Relaxed structures: Mg2PbP2

In Mg2PbP2, a fraction x of the Pb atoms was replaced by Sn. Every composition used one cell of 10 atoms with 2 of these sites, and the atoms and the lattice relaxed.

Mg2PbP2 (P-4m2), relaxed in PW91 (GPAW):
{"group": "P-4m2", "cell": {"a": 3.778, "c": 7.799}, "sites": [["Mg", "2g", 0, 0.5, 0.867], ["P", "2g", 0, 0.5, 0.2063], ["Pb", "1d", 0, 0, 0.5]]}

Mg2PbP2 (P-4m2), relaxed in r2SCAN (VASP):
{"group": "P-4m2", "cell": {"a": 3.769, "c": 7.732}, "sites": [["Mg", "2g", 0, 0.5, 0.8676], ["P", "2g", 0, 0.5, 0.2064], ["Pb", "1d", 0, 0, 0.5]]}

Mg2PbP2 (P-4m2), relaxed in BLYP (SIESTA):
{"group": "P-4m2", "cell": {"a": 3.865, "c": 7.974}, "sites": [["Mg", "2g", 0, 0.5, 0.8685], ["P", "2g", 0, 0.5, 0.2033], ["Pb", "1d", 0, 0, 0.5]]}

Mg4SnPbP4 (I-42m), unstable to distortion according to a learned potential, relaxed in PW91 (GPAW):
{"group": "I-42m", "cell": {"a": 5.337, "c": 15.356}, "sites": [["Mg", "8i", 0.2471, 0.2471, 0.3177], ["P", "8i", 0.2442, 0.2442, 0.1449], ["Pb", "2b", 0, 0, 0.5], ["Sn", "2a", 0, 0, 0]]}

Mg4SnPbP4 (I-42m), unstable to distortion according to a learned potential, relaxed in r2SCAN (VASP):
{"group": "I-42m", "cell": {"a": 5.319, "c": 15.227}, "sites": [["Mg", "8i", 0.2476, 0.2476, 0.3176], ["P", "8i", 0.2443, 0.2443, 0.145], ["Pb", "2b", 0, 0, 0.5], ["Sn", "2a", 0, 0, 0]]}

Mg4SnPbP4 (I-42m), unstable to distortion according to a learned potential, relaxed in BLYP (SIESTA):
{"group": "I-42m", "cell": {"a": 5.462, "c": 15.76}, "sites": [["Mg", "8i", 0.2484, 0.2484, 0.3165], ["P", "8i", 0.2458, 0.2458, 0.1469], ["Pb", "2b", 0, 0, 0.5], ["Sn", "2a", 0, 0, 0]]}

Mg2SnP2 (P-4m2), relaxed in PBE (VASP):
{"group": "P-4m2", "cell": {"a": 3.77, "c": 7.537}, "sites": [["Mg", "2g", 0, 0.5, 0.862], ["P", "2g", 0, 0.5, 0.2146], ["Sn", "1d", 0, 0, 0.5]]}

Mg2SnP2 (P-4m2), relaxed in PW91 (GPAW):
{"group": "P-4m2", "cell": {"a": 3.771, "c": 7.532}, "sites": [["Mg", "2g", 0, 0.5, 0.8616], ["P", "2g", 0, 0.5, 0.2144], ["Sn", "1d", 0, 0, 0.5]]}

Mg2SnP2 (P-4m2), relaxed in r2SCAN (VASP):
{"group": "P-4m2", "cell": {"a": 3.75, "c": 7.489}, "sites": [["Mg", "2g", 0, 0.5, 0.8618], ["P", "2g", 0, 0.5, 0.2137], ["Sn", "1d", 0, 0, 0.5]]}

Mg2SnP2 (P-4m2), relaxed in BLYP (SIESTA):
{"group": "P-4m2", "cell": {"a": 3.857, "c": 7.781}, "sites": [["Mg", "2g", 0, 0.5, 0.8648], ["P", "2g", 0, 0.5, 0.2093], ["Sn", "1d", 0, 0, 0.5]]}
